Relaxed structures: Pnma YF3(010) on I4/mmm Ba3In2O6(001)

2 cells of YF3(010) on 3 of Ba3In2O6(001), with [001] along [010]; the film is strained by −1.3% and −3.4% in the plane and +1.7% along its normal. The learned potential PET-MAD placed the film on the substrate, for up to three pairs of terminations. DFT then relaxed up to 6 Å on each side of the interface, with the rest of the substrate held and the rest of the film rigid, and the same atoms of each slab alone.

The interface (27 Ba, 72 F, 18 In, 54 O and 24 Y atoms), relaxed in r2SCAN+rVV10:
195
Lattice="4.1927 0 0 0 12.5782 0 0 0 67.2" pbc="T T F"
O 2.092 2.101 7.374
O 2.092 6.294 7.374
O 2.092 10.487 7.374
Ba 0.002 4.19 7.696
Ba 0.002 8.383 7.696
Ba 0.002 12.575 7.696
In 2.096 2.098 9.434
In 2.096 6.29 9.434
In 2.096 10.483 9.434
O 2.096 0.001 9.834
O 4.192 2.096 9.831
O 2.096 4.193 9.834
O 4.192 6.288 9.831
O 2.096 8.386 9.834
O 4.192 10.481 9.831
Ba 4.192 -0.001 11.642
Ba 4.192 4.191 11.642
Ba 4.192 8.384 11.642
O 2.096 0 13.456
O 0 2.096 13.456
O 2.096 4.193 13.456
O 0 6.289 13.456
O 2.096 8.386 13.456
O 0 10.482 13.456
In 2.096 2.096 13.85
In 2.096 6.289 13.85
In 2.096 10.482 13.85
Ba 0 0 15.594
Ba 0 4.193 15.594
Ba 0 8.386 15.594
O 2.096 2.096 15.932
O 2.096 6.289 15.932
O 2.096 10.482 15.932
O 0 0 18.14
O 0 4.193 18.14
O 0 8.386 18.14
Ba 2.096 2.096 18.478
Ba 2.096 6.289 18.478
Ba 2.096 10.482 18.478
In 0 0 20.222
In 0 4.193 20.222
In 0 8.385 20.222
O 2.096 0 20.616
O 0 2.096 20.616
O 2.096 4.193 20.616
O 0 6.289 20.616
O 2.096 8.386 20.616
O 0 10.482 20.616
Ba 2.096 2.096 22.422
Ba 2.096 6.289 22.422
Ba 2.096 10.482 22.422
O 2.096 0 24.228
O 0 2.096 24.228
O 2.096 4.193 24.228
O 0 6.289 24.228
O 2.096 8.386 24.228
O 0 10.482 24.228
In 0 0 24.622
In 0 4.193 24.622
In 0 8.386 24.622
Ba 2.096 2.096 26.367
Ba 2.096 6.289 26.367
Ba 2.096 10.482 26.367
O 0 0 26.705
O 0 4.193 26.705
O 0 8.385 26.705
O 2.096 2.096 28.913
O 2.096 6.289 28.913
O 2.096 10.482 28.913
Ba 0 0 29.25
Ba 0 4.193 29.25
Ba 0 8.386 29.25
In 2.096 2.096 30.995
In 2.096 6.289 30.995
In 2.096 10.482 30.995
O 2.096 0 31.389
O 0 2.096 31.389
O 2.096 4.193 31.389
O 0 6.289 31.389
O 2.096 8.386 31.389
O 0 10.482 31.389
Ba 4.191 0.01 33.207
Ba 4.189 4.188 33.196
Ba 0.013 8.382 33.193
O 2.091 0.012 35.049
O 4.164 2.094 35.038
O 2.09 4.19 34.998
O 0.016 6.291 35.014
O 2.119 8.38 35.031
O 0.034 10.484 34.976
In 2.104 6.278 35.43
In 2.127 10.485 35.404
In 2.073 2.098 35.46
Ba 4.167 4.173 37.099
Ba 4.115 8.367 37.102
Ba 0.082 12.531 37.178
O 1.917 2.193 37.525
O 2.238 6.301 37.496
O 2.257 10.525 37.461
F 0.583 4.573 39.722
F 3.775 1.302 39.751
F 3.763 7.815 39.777
F 0.55 10.89 39.827
F 2.831 3.661 40.938
Y 0.822 2.721 40.967
Y 3.516 5.911 40.986
F 1.499 6.839 41.008
F 1.516 0.525 41.08
Y 0.816 9.07 41.106
F 2.832 9.973 41.127
Y 3.521 12.175 41.133
F 0.616 4.593 42.295
F 3.714 1.494 42.356
F 3.702 7.735 42.354
F 0.657 10.91 42.417
F 1.605 2.537 43.213
F 2.737 5.66 43.207
F 1.579 8.798 43.261
F 2.759 11.965 43.275
F 0.787 0.313 44.539
Y 2.951 1.263 44.537
F 3.555 3.457 44.534
Y 1.385 4.389 44.507
F 0.783 6.582 44.529
Y 2.951 7.523 44.534
F 3.555 9.727 44.54
Y 1.392 10.68 44.564
F 1.589 2.52 45.825
F 2.751 5.665 45.825
F 1.589 8.809 45.825
F 2.751 11.954 45.825
F 3.688 1.462 46.721
F 0.653 4.606 46.722
F 3.688 7.752 46.721
F 0.653 10.895 46.722
F 1.459 0.535 48.011
Y 0.861 2.73 48.012
F 2.882 3.679 48.011
Y 3.482 5.876 48.012
F 1.459 6.824 48.011
Y 0.861 9.019 48.012
F 2.882 9.968 48.011
Y 3.482 12.165 48.012
F 3.689 1.463 49.303
F 0.653 4.608 49.302
F 3.689 7.752 49.303
F 0.653 10.897 49.302
F 1.591 2.521 50.197
F 2.748 5.667 50.196
F 1.591 8.81 50.197
F 2.748 11.956 50.196
F 0.785 0.305 51.488
Y 2.955 1.254 51.486
F 3.554 3.449 51.487
Y 1.383 4.398 51.487
F 0.785 6.594 51.488
Y 2.955 7.543 51.486
F 3.554 9.738 51.487
Y 1.383 10.687 51.487
F 1.589 2.52 52.776
F 2.751 5.665 52.776
F 1.589 8.809 52.776
F 2.751 11.954 52.776
F 3.688 1.462 53.672
F 0.653 4.606 53.673
F 3.688 7.752 53.672
F 0.653 10.895 53.673
F 1.458 0.533 54.963
Y 0.857 2.733 54.971
F 2.884 3.677 54.962
Y 3.483 5.878 54.971
F 1.458 6.822 54.963
Y 0.857 9.022 54.971
F 2.884 9.966 54.962
Y 3.483 12.167 54.971
F 3.69 1.457 56.267
F 0.652 4.602 56.269
F 3.69 7.746 56.267
F 0.652 10.891 56.269
F 1.614 2.517 57.139
F 2.726 5.662 57.139
F 1.614 8.806 57.139
F 2.726 11.951 57.139
F 0.731 0.299 58.489
Y 2.889 1.226 58.461
F 3.611 3.443 58.487
Y 1.449 4.37 58.46
F 0.731 6.588 58.489
Y 2.889 7.515 58.461
F 3.611 9.732 58.487
Y 1.449 10.659 58.46
F 1.638 2.558 59.748
F 2.7 5.702 59.749
F 1.638 8.847 59.748
F 2.7 11.991 59.749

The strained slab of Pnma YF3(010) alone (72 F and 24 Y atoms), relaxed in r2SCAN+rVV10:
96
Lattice="4.1927 0 0 0 12.5782 0 0 0 33.6" pbc="T T F"
F 3.751 1.432 6.825
F 0.606 4.576 6.825
F 3.751 7.721 6.825
F 0.607 10.866 6.825
F 1.528 0.545 8.076
Y 0.796 2.765 8.104
F 2.829 3.689 8.076
Y 3.561 5.909 8.104
F 1.528 6.834 8.076
Y 0.796 9.054 8.104
F 2.829 9.978 8.076
Y 3.561 12.198 8.104
F 3.721 1.468 9.422
F 0.636 4.613 9.422
F 3.722 7.757 9.422
F 0.636 10.902 9.422
F 1.604 2.527 10.284
F 2.753 5.671 10.285
F 1.604 8.816 10.284
F 2.753 11.96 10.284
F 0.791 0.303 11.592
Y 2.955 1.246 11.588
F 3.565 3.448 11.591
Y 1.401 4.391 11.588
F 0.791 6.593 11.592
Y 2.955 7.535 11.588
F 3.565 9.737 11.591
Y 1.401 10.68 11.588
F 1.597 2.521 12.876
F 2.759 5.665 12.876
F 1.597 8.81 12.876
F 2.759 11.954 12.876
F 3.696 1.463 13.772
F 0.661 4.606 13.773
F 3.696 7.752 13.772
F 0.661 10.895 13.773
F 1.467 0.535 15.062
Y 0.869 2.73 15.063
F 2.89 3.679 15.062
Y 3.491 5.876 15.062
F 1.467 6.824 15.062
Y 0.869 9.019 15.063
F 2.89 9.969 15.062
Y 3.491 12.165 15.062
F 3.697 1.463 16.353
F 0.661 4.608 16.353
F 3.697 7.752 16.353
F 0.661 10.897 16.353
F 1.599 2.522 17.247
F 2.756 5.667 17.246
F 1.599 8.811 17.247
F 2.756 11.956 17.246
F 0.793 0.305 18.538
Y 2.963 1.254 18.537
F 3.562 3.449 18.538
Y 1.391 4.398 18.538
F 0.793 6.594 18.538
Y 2.963 7.543 18.537
F 3.562 9.739 18.538
Y 1.391 10.687 18.538
F 1.597 2.521 19.826
F 2.759 5.665 19.826
F 1.597 8.81 19.826
F 2.759 11.954 19.826
F 3.696 1.463 20.723
F 0.661 4.606 20.723
F 3.696 7.752 20.723
F 0.661 10.895 20.723
F 1.466 0.534 22.013
Y 0.865 2.734 22.022
F 2.892 3.677 22.012
Y 3.491 5.878 22.021
F 1.466 6.823 22.013
Y 0.865 9.023 22.022
F 2.892 9.966 22.012
Y 3.491 12.167 22.021
F 3.698 1.457 23.318
F 0.66 4.602 23.319
F 3.698 7.746 23.318
F 0.66 10.891 23.319
F 1.622 2.517 24.189
F 2.735 5.662 24.189
F 1.622 8.806 24.189
F 2.735 11.951 24.189
F 0.739 0.3 25.54
Y 2.898 1.227 25.511
F 3.619 3.444 25.538
Y 1.457 4.37 25.511
F 0.739 6.589 25.54
Y 2.898 7.516 25.511
F 3.619 9.733 25.538
Y 1.457 10.66 25.511
F 1.647 2.558 26.799
F 2.708 5.703 26.8
F 1.647 8.847 26.799
F 2.708 11.992 26.8
